Relaxed structures from a DFT study of S on Mo's site in free-standing monolayer MoS2 (2H) under 4% biaxial tension

They can include metastable forms and reference structures, such as a clean host or a free molecule. Learned potentials proposed many of the starting structures, and made any amorphous part.

A slab (Mo35S73, charge +1, net moment 1 μB), relaxed in HSE06:
108
Lattice="19.6581 0 0 -9.829 17.0244 0 0 0 19" pbc="T T F"
S 3.354 1.936 7.978
S 6.601 1.915 7.987
S 9.852 1.902 7.989
S 13.113 1.891 7.99
S 16.416 1.854 8.019
S 0.001 2.049 7.99
S 8.223 4.747 7.988
S 11.485 4.736 7.989
S 14.751 4.722 7.992
S -1.636 4.805 7.982
S 1.68 4.785 7.98
S 4.959 4.758 7.987
S -3.281 7.581 7.985
S 0.005 7.586 7.984
S 3.286 7.577 7.984
S 6.573 7.579 7.989
S 9.845 7.576 7.989
S 13.111 7.569 7.988
S -4.905 10.393 7.985
S -1.644 10.401 7.984
S 1.619 10.394 7.983
S 4.886 10.376 7.984
S 8.194 10.408 7.989
S 11.466 10.412 7.992
S -6.487 13.205 7.982
S -3.257 13.236 7.984
S -0.018 13.229 7.984
S 3.214 13.205 7.978
S 6.449 13.163 7.986
S 9.813 13.286 8.018
S 7.931 15.927 7.959
S -8.058 16.004 7.992
S 4.796 16.027 7.987
S -4.844 16.087 7.98
S -1.623 16.081 7.984
S 1.601 16.067 7.985
Mo 3.386 0.01 9.497
Mo 6.593 0.013 9.499
Mo 9.824 0.003 9.501
S 0.764 0.434 9.495
Mo 11.485 2.844 9.501
Mo 14.758 2.824 9.5
Mo -1.621 2.945 9.498
Mo 1.701 2.926 9.497
Mo 4.975 2.872 9.499
Mo 8.226 2.856 9.501
Mo -3.28 5.702 9.499
Mo 0.023 5.711 9.498
Mo 3.308 5.702 9.499
Mo 6.587 5.694 9.5
Mo 9.852 5.687 9.501
Mo 13.118 5.678 9.5
Mo -4.911 8.514 9.5
Mo -1.64 8.518 9.499
Mo 1.639 8.516 9.499
Mo 4.915 8.505 9.5
Mo 8.206 8.522 9.5
Mo 11.477 8.52 9.5
Mo -6.531 11.333 9.499
Mo -3.272 11.345 9.499
Mo -0.015 11.341 9.5
Mo 3.243 11.327 9.5
Mo 6.514 11.301 9.5
Mo 9.825 11.366 9.5
Mo -8.092 14.144 9.498
Mo 4.821 14.132 9.5
Mo 8.038 14.148 9.5
Mo -4.872 14.189 9.499
Mo -1.635 14.185 9.5
Mo 1.602 14.169 9.5
Mo 6.444 16.909 9.5
Mo 3.216 17.015 9.501
S 3.352 1.935 11.017
S 6.599 1.914 11.012
S 9.851 1.902 11.012
S 13.113 1.891 11.011
S 16.418 1.855 10.98
S 0.003 2.046 11.004
S 8.222 4.747 11.013
S 11.485 4.737 11.012
S 14.752 4.723 11.008
S -1.635 4.805 11.016
S 1.68 4.784 11.016
S 4.958 4.757 11.011
S -3.28 7.581 11.014
S 0.005 7.586 11.014
S 3.285 7.577 11.015
S 6.573 7.579 11.012
S 9.845 7.577 11.012
S 13.111 7.569 11.012
S -4.904 10.393 11.014
S -1.644 10.4 11.015
S 1.618 10.394 11.016
S 4.886 10.376 11.016
S 8.194 10.409 11.011
S 11.466 10.413 11.008
S -6.487 13.206 11.016
S -3.258 13.236 11.014
S -0.018 13.229 11.016
S 3.214 13.205 11.022
S 6.449 13.163 11.013
S 9.814 13.287 10.98
S 7.931 15.927 11.041
S -8.06 16.007 11.001
S 4.796 16.027 11.014
S -4.846 16.087 11.017
S -1.624 16.081 11.015
S 1.601 16.067 11.016

A slab (Mo35S73, net moment 2 μB), relaxed in HSE06:
108
Lattice="19.6581 0 0 -9.829 17.0244 0 0 0 19" pbc="T T F"
S 3.334 1.925 7.986
S 6.586 1.908 7.988
S 9.84 1.9 7.989
S 13.097 1.895 7.995
S 16.371 1.885 8.003
S 0.005 2.054 7.976
S 8.211 4.741 7.989
S 11.477 4.737 7.989
S 14.748 4.741 7.992
S -1.641 4.801 7.985
S 1.668 4.793 7.983
S 4.945 4.75 7.988
S -3.274 7.589 7.984
S 0.007 7.593 7.985
S 3.283 7.58 7.986
S 6.565 7.572 7.989
S 9.841 7.571 7.989
S 13.114 7.571 7.991
S -4.894 10.395 7.984
S -1.634 10.407 7.986
S 1.629 10.403 7.984
S 4.89 10.38 7.983
S 8.189 10.394 7.995
S 11.48 10.401 7.992
S -6.492 13.203 7.985
S -3.25 13.234 7.985
S -0.006 13.234 7.984
S 3.24 13.22 7.986
S 6.477 13.172 7.975
S 9.817 13.234 8.003
S -8.05 16.001 7.978
S 4.817 16.048 7.975
S -4.844 16.073 7.983
S -1.623 16.078 7.986
S 1.605 16.07 7.983
S 8.081 16.015 8.147
Mo 6.59 0.008 9.5
Mo 9.825 0.003 9.5
S 0.797 0.457 9.5
Mo 8.213 2.849 9.5
Mo 11.469 2.846 9.5
Mo 14.74 2.847 9.5
Mo -1.662 2.934 9.5
Mo 1.678 2.936 9.499
Mo 4.961 2.864 9.499
Mo -3.279 5.717 9.5
Mo 0.018 5.721 9.5
Mo 3.302 5.704 9.5
Mo 6.574 5.688 9.5
Mo 9.844 5.684 9.5
Mo 13.112 5.682 9.5
Mo -4.903 8.519 9.5
Mo -1.634 8.525 9.5
Mo 1.641 8.524 9.5
Mo 4.915 8.508 9.5
Mo 8.199 8.509 9.5
Mo 11.477 8.514 9.5
Mo -6.517 11.326 9.5
Mo -3.263 11.347 9.5
Mo -0.002 11.349 9.5
Mo 3.257 11.333 9.5
Mo 6.513 11.308 9.5
Mo 9.835 11.341 9.5
Mo -8.12 14.117 9.5
Mo 8.089 14.065 9.5
Mo -4.866 14.18 9.5
Mo -1.626 14.184 9.5
Mo 1.614 14.179 9.5
Mo 4.86 14.156 9.5
Mo -6.446 17.01 9.499
Mo 3.221 17.011 9.5
Mo 6.397 16.996 9.5
S 8.081 16.015 10.853
S 3.334 1.925 11.012
S 6.586 1.908 11.011
S 9.839 1.9 11.011
S 13.097 1.895 11.005
S 16.371 1.885 10.997
S 0.005 2.052 11.022
S 4.945 4.75 11.011
S 8.211 4.741 11.01
S 11.477 4.737 11.01
S 14.748 4.741 11.008
S -1.64 4.8 11.015
S 1.669 4.792 11.016
S -3.274 7.589 11.016
S 0.007 7.593 11.015
S 3.283 7.58 11.014
S 6.565 7.571 11.011
S 9.841 7.571 11.011
S 13.114 7.571 11.009
S -4.894 10.395 11.016
S -1.634 10.407 11.014
S 1.629 10.403 11.016
S 4.89 10.379 11.017
S 8.189 10.394 11.005
S 11.48 10.401 11.008
S -6.492 13.203 11.015
S -3.25 13.234 11.015
S -0.006 13.234 11.016
S 3.24 13.22 11.014
S 6.477 13.171 11.025
S 9.817 13.234 10.997
S -8.051 16.003 11.021
S 4.816 16.048 11.025
S -4.844 16.074 11.016
S -1.623 16.078 11.014
S 1.605 16.07 11.017

A slab (Mo35S73, charge -2, net moment 2 μB), relaxed in HSE06:
108
Lattice="19.6581 0 0 -9.829 17.0244 0 0 0 19" pbc="T T F"
S 3.318 1.915 7.999
S 6.581 1.906 7.993
S 9.844 1.896 7.994
S 13.112 1.886 7.998
S 16.406 1.851 8.025
S -0.012 2.064 7.981
S 4.941 4.746 7.993
S 8.213 4.741 7.994
S 11.482 4.735 7.994
S 14.757 4.729 7.999
S -1.637 4.82 7.989
S 1.659 4.806 7.986
S -3.275 7.592 7.988
S 0.004 7.606 7.984
S 3.281 7.582 7.99
S 6.564 7.577 7.994
S 9.842 7.576 7.994
S 13.114 7.571 7.995
S -4.892 10.391 7.988
S -1.634 10.406 7.987
S 1.622 10.401 7.986
S 4.883 10.38 7.986
S 8.189 10.411 7.998
S 11.474 10.415 7.999
S -6.474 13.197 7.989
S -3.24 13.225 7.984
S -0.01 13.228 7.986
S 3.22 13.209 7.983
S 6.457 13.174 7.99
S 9.805 13.28 8.024
S -8.05 15.982 7.982
S 4.809 16.028 7.99
S 7.98 15.956 7.985
S -4.838 16.059 7.986
S -1.622 16.075 7.99
S 1.602 16.063 7.986
Mo 6.59 0.003 9.501
S 0.83 0.475 9.502
Mo 8.213 2.848 9.501
Mo 11.478 2.842 9.501
Mo 14.755 2.829 9.501
Mo 4.954 2.86 9.5
Mo -1.639 2.952 9.501
Mo 1.651 2.951 9.5
Mo -3.277 5.722 9.501
Mo 0.014 5.745 9.501
Mo 3.298 5.706 9.501
Mo 6.573 5.688 9.501
Mo 9.847 5.685 9.501
Mo 13.117 5.679 9.501
Mo -4.903 8.519 9.501
Mo -1.635 8.531 9.501
Mo 1.636 8.528 9.501
Mo 4.91 8.51 9.501
Mo 8.2 8.519 9.501
Mo 11.477 8.52 9.501
Mo -6.512 11.325 9.501
Mo -3.259 11.343 9.501
Mo -0.007 11.346 9.501
Mo 3.244 11.33 9.501
Mo 6.503 11.307 9.501
Mo 9.827 11.362 9.501
Mo -8.094 14.127 9.5
Mo 4.826 14.136 9.501
Mo 8.057 14.142 9.501
Mo -4.847 14.164 9.501
Mo -1.626 14.177 9.501
Mo 1.605 14.169 9.501
Mo 6.448 16.929 9.501
Mo -6.447 16.979 9.5
Mo -0.004 17.022 9.501
Mo 3.215 17.003 9.501
S 3.318 1.915 11.001
S 6.58 1.906 11.008
S 9.844 1.896 11.008
S 13.112 1.886 11.004
S 16.406 1.851 10.977
S -0.012 2.06 11.019
S 4.941 4.746 11.008
S 8.213 4.741 11.008
S 11.482 4.735 11.008
S 14.757 4.728 11.004
S -1.636 4.819 11.013
S 1.66 4.805 11.015
S -3.275 7.592 11.015
S 0.004 7.606 11.018
S 3.281 7.582 11.012
S 6.564 7.577 11.008
S 9.842 7.576 11.008
S 13.114 7.571 11.007
S -4.892 10.392 11.015
S -1.634 10.406 11.015
S 1.622 10.401 11.016
S 4.883 10.38 11.016
S 8.189 10.411 11.004
S 11.474 10.415 11.003
S -6.475 13.197 11.013
S -3.241 13.225 11.018
S -0.01 13.228 11.016
S 3.22 13.209 11.019
S 6.457 13.174 11.011
S 9.806 13.28 10.977
S -8.054 15.984 11.017
S 4.809 16.028 11.011
S 7.98 15.956 11.015
S -4.838 16.059 11.015
S -1.623 16.075 11.012
S 1.602 16.063 11.016

A slab (Mo35S73, charge +2), relaxed in rev-vdW-DF2:
108
Lattice="19.7809 0 0 -9.8905 17.1308 0 0 0 19" pbc="T T F"
S 3.344 1.931 7.973
S 6.622 1.918 7.972
S 9.905 1.91 7.977
S 13.195 1.904 7.979
S 16.505 1.878 7.994
S -0.022 2.078 7.967
S -1.654 4.835 7.969
S 1.674 4.818 7.963
S 4.971 4.777 7.972
S 8.261 4.77 7.976
S 11.552 4.765 7.977
S 14.846 4.761 7.979
S -3.298 7.634 7.969
S 0.003 7.636 7.969
S 3.302 7.624 7.971
S 6.606 7.624 7.976
S 9.903 7.623 7.976
S 13.194 7.618 7.977
S -4.928 10.459 7.969
S -1.65 10.469 7.971
S 1.634 10.464 7.971
S 4.922 10.45 7.97
S 8.246 10.477 7.978
S 11.546 10.478 7.978
S -6.53 13.282 7.969
S -3.276 13.317 7.969
S -0.012 13.316 7.971
S 3.254 13.301 7.971
S 6.521 13.27 7.971
S 9.879 13.357 7.996
S -8.102 16.074 7.967
S 4.858 16.144 7.971
S 8.05 16.069 7.98
S -4.881 16.173 7.963
S -1.638 16.18 7.971
S 1.62 16.17 7.972
Mo 6.624 0.009 9.5
Mo 9.885 0.003 9.501
S 0.79 0.457 9.5
Mo 4.986 2.879 9.5
Mo 8.264 2.867 9.5
Mo 11.552 2.863 9.501
Mo 14.847 2.852 9.5
Mo -1.654 2.95 9.5
Mo 1.678 2.954 9.5
Mo -3.302 5.75 9.5
Mo 3.319 5.734 9.5
Mo 6.614 5.725 9.5
Mo 9.906 5.72 9.5
Mo 13.199 5.715 9.5
Mo 0.013 5.753 9.5
Mo -4.939 8.57 9.5
Mo -1.648 8.575 9.5
Mo 1.649 8.573 9.5
Mo 4.944 8.561 9.499
Mo 8.255 8.574 9.499
Mo 11.548 8.574 9.5
Mo -6.562 11.397 9.5
Mo -3.289 11.417 9.5
Mo -0.009 11.416 9.5
Mo 3.274 11.404 9.5
Mo 6.561 11.386 9.499
Mo 9.893 11.433 9.5
Mo -8.162 14.224 9.5
Mo 4.881 14.24 9.501
Mo 8.14 14.243 9.503
Mo -4.902 14.267 9.5
Mo -1.643 14.273 9.5
Mo 1.622 14.265 9.501
Mo -6.494 17.108 9.5
Mo 3.249 17.12 9.501
Mo 6.513 17.06 9.498
S 3.344 1.931 11.027
S 6.621 1.918 11.028
S 9.904 1.911 11.024
S 13.195 1.904 11.022
S 16.506 1.877 11.005
S -0.023 2.078 11.033
S -1.654 4.835 11.031
S 1.674 4.818 11.037
S 4.971 4.777 11.028
S 8.261 4.77 11.024
S 11.552 4.766 11.024
S 14.846 4.761 11.022
S -3.298 7.634 11.032
S 0.004 7.636 11.031
S 3.302 7.624 11.029
S 6.606 7.624 11.023
S 9.902 7.623 11.023
S 13.194 7.618 11.024
S 4.923 10.45 11.029
S -4.928 10.459 11.031
S -1.65 10.469 11.029
S 1.634 10.464 11.029
S 8.246 10.477 11.021
S 11.546 10.478 11.022
S -6.53 13.282 11.031
S -3.276 13.317 11.031
S -0.012 13.315 11.03
S 3.254 13.3 11.029
S 6.519 13.267 11.03
S 9.88 13.356 11.007
S -8.102 16.074 11.033
S 4.86 16.144 11.03
S 8.053 16.068 11.018
S -4.882 16.173 11.037
S -1.639 16.179 11.03
S 1.619 16.17 11.03

A slab (Mo35S73, charge +1, net moment 1 μB), relaxed in rev-vdW-DF2:
108
Lattice="19.7809 0 0 -9.8905 17.1308 0 0 0 19" pbc="T T F"
S 3.352 1.935 7.97
S 6.627 1.92 7.971
S 9.9 1.912 7.97
S 13.178 1.911 7.974
S 16.477 1.903 7.987
S -0.027 2.086 7.971
S -1.66 4.844 7.973
S 1.679 4.821 7.963
S 4.975 4.779 7.971
S 8.261 4.77 7.971
S 11.545 4.766 7.97
S 14.833 4.771 7.972
S -3.299 7.638 7.966
S 0.007 7.641 7.967
S 3.306 7.626 7.968
S 6.606 7.617 7.97
S 9.9 7.615 7.97
S 13.191 7.616 7.971
S 4.926 10.444 7.965
S -4.925 10.455 7.966
S -1.644 10.472 7.969
S 1.642 10.468 7.967
S 8.243 10.457 7.974
S 11.548 10.46 7.973
S -6.528 13.273 7.972
S -3.27 13.317 7.967
S -0.004 13.319 7.967
S 3.262 13.304 7.966
S 6.521 13.255 7.959
S 9.886 13.316 7.986
S -8.099 16.067 7.974
S 4.849 16.15 7.958
S -4.874 16.174 7.962
S -1.633 16.181 7.968
S 1.618 16.174 7.965
S 8.13 16.114 8.124
Mo 6.63 0.008 9.502
Mo 9.887 0.006 9.501
S 0.803 0.462 9.503
Mo 4.992 2.882 9.501
Mo 8.264 2.868 9.501
Mo 11.54 2.865 9.501
Mo 14.831 2.865 9.501
Mo -1.664 2.96 9.502
Mo 1.686 2.956 9.501
Mo 3.322 5.737 9.502
Mo 6.616 5.722 9.502
Mo 9.903 5.718 9.501
Mo 13.189 5.717 9.502
Mo -3.311 5.754 9.502
Mo 0.016 5.756 9.502
Mo -4.939 8.569 9.502
Mo -1.646 8.578 9.502
Mo 1.654 8.576 9.502
Mo 4.948 8.559 9.502
Mo 8.251 8.561 9.501
Mo 11.546 8.564 9.502
Mo -6.562 11.387 9.502
Mo -3.285 11.417 9.502
Mo -0.001 11.42 9.501
Mo 3.282 11.406 9.501
Mo 6.563 11.376 9.501
Mo 9.896 11.411 9.501
Mo -8.162 14.209 9.502
Mo 4.894 14.246 9.5
Mo 8.144 14.166 9.5
Mo -4.898 14.267 9.502
Mo -1.637 14.275 9.501
Mo 1.628 14.27 9.501
Mo -6.485 17.113 9.501
Mo 3.244 17.127 9.5
Mo 6.449 17.098 9.5
S 8.133 16.116 10.871
S 3.353 1.935 11.032
S 6.627 1.92 11.032
S 9.9 1.912 11.033
S 13.178 1.91 11.028
S 16.477 1.902 11.015
S -0.026 2.082 11.031
S -1.659 4.843 11.032
S 1.679 4.821 11.041
S 4.976 4.779 11.033
S 8.261 4.769 11.033
S 11.545 4.766 11.032
S 14.833 4.77 11.031
S -3.299 7.638 11.038
S 0.007 7.641 11.037
S 3.306 7.626 11.036
S 6.606 7.618 11.033
S 9.9 7.615 11.033
S 13.191 7.616 11.032
S 4.926 10.445 11.037
S -4.925 10.455 11.037
S -1.643 10.472 11.035
S 1.642 10.468 11.036
S 8.243 10.457 11.028
S 11.548 10.46 11.03
S -6.528 13.273 11.032
S -3.27 13.317 11.036
S -0.003 13.319 11.035
S 3.262 13.304 11.035
S 6.521 13.256 11.041
S 9.885 13.316 11.016
S -8.102 16.069 11.029
S 4.85 16.15 11.042
S -4.874 16.173 11.041
S -1.632 16.181 11.035
S 1.619 16.174 11.037

A slab (Mo35S73), relaxed in rev-vdW-DF2:
108
Lattice="19.7809 0 0 -9.8905 17.1308 0 0 0 19" pbc="T T F"
S 3.344 1.931 7.973
S 6.626 1.918 7.971
S 9.907 1.91 7.971
S 13.193 1.903 7.973
S 16.502 1.875 7.994
S -0.025 2.08 7.967
S -1.657 4.84 7.971
S 1.675 4.824 7.962
S 4.974 4.779 7.971
S 8.263 4.771 7.971
S 11.551 4.764 7.971
S 14.841 4.761 7.974
S -3.3 7.636 7.965
S 0.004 7.642 7.965
S 3.304 7.628 7.967
S 6.608 7.625 7.971
S 9.901 7.621 7.971
S 13.191 7.616 7.971
S 4.921 10.45 7.965
S -4.927 10.455 7.965
S -1.648 10.469 7.967
S 1.636 10.466 7.966
S 8.244 10.474 7.973
S 11.543 10.472 7.974
S -6.527 13.275 7.971
S -3.27 13.313 7.965
S -0.009 13.314 7.966
S 3.252 13.298 7.962
S 6.514 13.264 7.969
S 9.875 13.353 7.995
S -8.102 16.068 7.967
S 4.854 16.141 7.969
S 8.046 16.065 7.966
S -4.876 16.169 7.962
S -1.633 16.178 7.967
S 1.62 16.168 7.966
Mo 6.629 0.006 9.5
Mo 9.888 0.001 9.5
S 0.793 0.458 9.5
Mo 4.988 2.88 9.5
Mo 8.266 2.867 9.5
Mo 11.551 2.861 9.5
Mo 14.846 2.85 9.5
Mo -1.657 2.953 9.5
Mo 1.674 2.958 9.5
Mo 3.32 5.738 9.5
Mo 6.616 5.725 9.5
Mo 9.906 5.719 9.5
Mo 13.195 5.714 9.5
Mo -3.307 5.752 9.5
Mo 0.014 5.76 9.5
Mo -4.939 8.569 9.5
Mo -1.649 8.577 9.5
Mo 1.649 8.576 9.5
Mo 4.945 8.563 9.5
Mo 8.253 8.573 9.5
Mo 11.546 8.57 9.5
Mo -6.562 11.39 9.5
Mo -3.287 11.414 9.5
Mo -0.007 11.417 9.5
Mo 3.272 11.405 9.5
Mo 6.558 11.381 9.5
Mo 9.892 11.432 9.5
Mo -8.161 14.218 9.5
Mo 4.875 14.235 9.5
Mo 8.13 14.249 9.5
Mo -4.895 14.263 9.5
Mo -1.639 14.271 9.5
Mo 1.623 14.262 9.5
Mo 6.516 17.047 9.5
Mo -6.493 17.102 9.5
Mo 3.245 17.12 9.5
S 3.344 1.931 11.027
S 6.626 1.918 11.029
S 9.907 1.91 11.029
S 13.193 1.903 11.027
S 16.502 1.875 11.005
S -0.025 2.08 11.032
S -1.657 4.84 11.028
S 1.675 4.824 11.037
S 4.974 4.779 11.029
S 8.263 4.771 11.029
S 11.551 4.764 11.029
S 14.841 4.761 11.026
S -3.3 7.636 11.035
S 0.004 7.642 11.035
S 3.304 7.628 11.032
S 6.608 7.624 11.029
S 9.901 7.621 11.029
S 13.191 7.616 11.029
S 4.921 10.45 11.034
S -4.927 10.455 11.035
S -1.648 10.469 11.033
S 1.636 10.466 11.034
S 8.244 10.474 11.027
S 11.544 10.472 11.026
S -6.527 13.275 11.029
S -3.27 13.313 11.035
S -0.009 13.314 11.034
S 3.252 13.298 11.038
S 6.514 13.264 11.031
S 9.875 13.353 11.005
S -8.102 16.068 11.032
S 4.854 16.141 11.031
S 8.046 16.066 11.034
S -4.876 16.169 11.037
S -1.633 16.178 11.032
S 1.62 16.168 11.034

A slab (Mo35S73, charge -1, net moment 1 μB), relaxed in rev-vdW-DF2:
108
Lattice="19.7809 0 0 -9.8905 17.1308 0 0 0 19" pbc="T T F"
S 3.33 1.923 7.976
S 6.618 1.915 7.973
S 9.904 1.908 7.974
S 13.194 1.901 7.977
S 16.5 1.872 7.995
S -0.024 2.074 7.955
S -1.653 4.839 7.968
S 1.668 4.824 7.968
S 4.968 4.774 7.973
S 8.26 4.769 7.974
S 11.552 4.764 7.974
S 14.847 4.762 7.978
S -3.296 7.638 7.967
S 0.004 7.646 7.967
S 3.301 7.628 7.971
S 6.605 7.623 7.974
S 9.902 7.623 7.974
S 13.195 7.618 7.975
S -4.924 10.457 7.967
S -1.645 10.471 7.968
S 1.636 10.468 7.967
S 4.921 10.452 7.968
S 8.243 10.476 7.977
S 11.548 10.477 7.978
S -6.527 13.28 7.967
S -3.268 13.311 7.966
S -0.007 13.314 7.967
S 3.255 13.3 7.966
S 6.522 13.271 7.973
S 9.872 13.352 7.994
S -8.107 16.072 7.954
S 4.863 16.143 7.973
S 8.052 16.069 7.958
S -4.88 16.164 7.967
S -1.634 16.176 7.97
S 1.621 16.167 7.968
Mo 6.627 0.004 9.501
Mo 9.888 -0.001 9.501
S 0.785 0.45 9.5
Mo 4.978 2.874 9.501
Mo 8.262 2.865 9.501
Mo 11.549 2.859 9.501
Mo 14.848 2.85 9.502
Mo -1.669 2.959 9.501
Mo 1.659 2.954 9.501
Mo 3.318 5.738 9.502
Mo 6.612 5.722 9.501
Mo 9.906 5.719 9.501
Mo 13.198 5.714 9.501
Mo -3.298 5.755 9.502
Mo 0.01 5.765 9.502
Mo -4.934 8.572 9.502
Mo -1.646 8.58 9.502
Mo 1.648 8.578 9.502
Mo 4.944 8.564 9.502
Mo 8.251 8.572 9.501
Mo 11.548 8.572 9.501
Mo -6.555 11.397 9.501
Mo -3.283 11.415 9.501
Mo -0.005 11.418 9.502
Mo 3.272 11.405 9.502
Mo 6.555 11.386 9.502
Mo 9.892 11.433 9.501
Mo -8.164 14.204 9.501
Mo 4.879 14.238 9.502
Mo 8.144 14.244 9.501
Mo -4.894 14.257 9.501
Mo -1.638 14.269 9.501
Mo 1.623 14.262 9.502
Mo -6.504 17.091 9.5
Mo 3.247 17.115 9.502
Mo 6.518 17.06 9.501
S 3.33 1.923 11.025
S 6.618 1.915 11.029
S 9.904 1.908 11.029
S 13.194 1.901 11.026
S 16.5 1.873 11.008
S -0.023 2.071 11.045
S -1.653 4.838 11.035
S 1.668 4.823 11.035
S 4.968 4.774 11.029
S 8.26 4.769 11.029
S 11.552 4.763 11.029
S 14.847 4.762 11.025
S -3.296 7.638 11.036
S 0.004 7.646 11.037
S 3.301 7.628 11.033
S 6.605 7.623 11.029
S 9.902 7.622 11.029
S 13.195 7.618 11.028
S -4.924 10.458 11.036
S -1.645 10.471 11.035
S 1.636 10.468 11.036
S 4.921 10.452 11.035
S 8.243 10.476 11.025
S 11.548 10.477 11.025
S -6.527 13.28 11.035
S -3.268 13.311 11.036
S -0.007 13.314 11.036
S 3.255 13.3 11.037
S 6.522 13.271 11.03
S 9.872 13.352 11.008
S -8.108 16.073 11.046
S 4.863 16.143 11.03
S 8.052 16.069 11.044
S -4.881 16.164 11.034
S -1.634 16.176 11.032
S 1.621 16.167 11.035

A slab (Mo35S73, charge -2), relaxed in rev-vdW-DF2:
108
Lattice="19.7809 0 0 -9.8905 17.1308 0 0 0 19" pbc="T T F"
S -8.116 16.062 7.938
S 3.317 1.923 7.979
S 6.609 1.915 7.974
S 9.903 1.905 7.974
S 13.201 1.897 7.979
S 16.516 1.862 8
S -0.02 2.079 7.959
S -1.648 4.848 7.965
S 1.667 4.834 7.971
S 4.966 4.773 7.972
S 8.26 4.765 7.974
S 11.556 4.758 7.975
S 14.857 4.758 7.981
S -3.295 7.642 7.967
S 3.301 7.633 7.972
S 6.604 7.619 7.974
S 9.903 7.618 7.975
S 13.198 7.614 7.976
S 0.003 7.655 7.964
S -4.925 10.461 7.966
S -1.647 10.476 7.968
S 1.634 10.471 7.967
S 4.92 10.453 7.967
S 8.238 10.47 7.98
S 11.551 10.471 7.98
S -6.539 13.283 7.965
S -3.275 13.313 7.968
S -0.011 13.317 7.967
S 3.254 13.299 7.967
S 6.531 13.272 7.974
S 9.868 13.329 7.985
S 4.872 16.139 7.976
S 8.06 16.064 7.951
S -4.892 16.165 7.968
S -1.642 16.177 7.972
S 1.621 16.165 7.969
Mo 6.617 0.006 9.501
Mo 9.885 -0.001 9.5
S 0.796 0.434 9.499
Mo 14.86 2.843 9.5
Mo 4.967 2.876 9.501
Mo 8.259 2.861 9.501
Mo 11.55 2.854 9.5
Mo -1.661 2.976 9.5
Mo 1.649 2.963 9.5
Mo 3.321 5.742 9.501
Mo 6.611 5.719 9.501
Mo 9.907 5.713 9.5
Mo 13.203 5.709 9.5
Mo -3.288 5.761 9.5
Mo 0.007 5.779 9.5
Mo -4.934 8.575 9.5
Mo -1.646 8.586 9.5
Mo 1.645 8.584 9.5
Mo 4.945 8.565 9.5
Mo 8.249 8.566 9.5
Mo 11.549 8.567 9.5
Mo -6.554 11.401 9.5
Mo -3.286 11.417 9.5
Mo -0.007 11.422 9.5
Mo 3.269 11.406 9.5
Mo 6.551 11.388 9.5
Mo 9.891 11.426 9.5
Mo 4.882 14.233 9.5
Mo 8.168 14.214 9.5
Mo 11.593 14.177 9.5
Mo -4.905 14.257 9.5
Mo -1.644 14.269 9.5
Mo 1.619 14.26 9.5
Mo 6.534 17.045 9.5
Mo -6.52 17.084 9.5
Mo 3.251 17.11 9.5
S 3.317 1.922 11.022
S 6.609 1.915 11.028
S 9.903 1.905 11.027
S 13.201 1.897 11.021
S 16.516 1.862 11
S -0.021 2.079 11.041
S -1.648 4.848 11.035
S 1.667 4.834 11.03
S 4.966 4.773 11.029
S 8.26 4.765 11.027
S 11.556 4.758 11.025
S 14.858 4.758 11.02
S -3.295 7.642 11.034
S 3.301 7.633 11.029
S 6.604 7.619 11.027
S 9.903 7.618 11.026
S 13.198 7.614 11.025
S 0.003 7.655 11.036
S -4.925 10.461 11.035
S -1.647 10.476 11.033
S 1.634 10.471 11.034
S 4.92 10.454 11.033
S 8.238 10.47 11.021
S 11.551 10.471 11.021
S -6.539 13.283 11.036
S -3.275 13.313 11.033
S -0.011 13.317 11.034
S 3.254 13.299 11.034
S 6.531 13.272 11.026
S 9.868 13.329 11.015
S 4.872 16.139 11.024
S 8.061 16.064 11.049
S -4.893 16.165 11.033
S -1.642 16.177 11.029
S 1.622 16.165 11.031
S -8.116 16.062 11.062
